Relaxed surfaces of Tl2Sb3AsO12 (P312)

Miller indices refer to the conventional cell with roughly a = 5.2 Å, c = 10.3 Å. A slab's termination, or an adsorbate's site, needn't be the most stable one. Unless it was free, the lattice is the bulk crystal's, which may come from another functional.

A (0001) slab (1 As, 12 O, 3 Sb and 2 Tl atoms), relaxed in r2SCAN+rVV10 with the first 6 atoms held:
18
Lattice="5.2189 0 0 -2.6094 4.5197 0 0 0 23.2089" pbc="T T F"
Tl 0 0 10.765
O 1.935 0.001 12.285
O 4.251 1.675 12.285
O 1.643 2.844 12.285
Sb 2.609 1.507 13.387
Sb 0 3.013 13.387
O -0.889 1.755 7.688
O 1.534 2.872 7.688
O -0.645 4.412 7.688
Sb 2.609 1.507 8.588
As 0 3.013 8.577
O 0.923 1.737 9.762
O -1.567 2.851 9.762
O 0.643 4.451 9.762
O 3.254 0 14.503
O 0.982 1.702 14.503
O -1.627 2.818 14.503
Tl 0 0 16.061

A (0001) slab (1 As, 12 O, 3 Sb and 2 Tl atoms), relaxed in r2SCAN+rVV10 with the first 6 atoms held:
18
Lattice="5.2189 0 0 -2.6094 4.5197 0 0 0 23.1615" pbc="T T F"
Sb 2.609 1.507 9.719
As 0 3.013 9.719
O 0.914 1.767 10.765
O -1.536 2.845 10.765
O 0.622 4.427 10.765
Tl 0 0 12.238
Tl 0 0 7.142
O -0.928 1.79 8.659
O 1.524 2.821 8.659
O -0.596 4.429 8.659
O 1.941 0.007 13.276
O 4.243 1.678 13.276
O 1.645 2.835 13.276
Sb 2.609 1.507 14.517
Sb 0 3.013 14.501
O 0.934 1.625 15.452
O -1.669 2.898 15.452
O 0.735 4.516 15.452
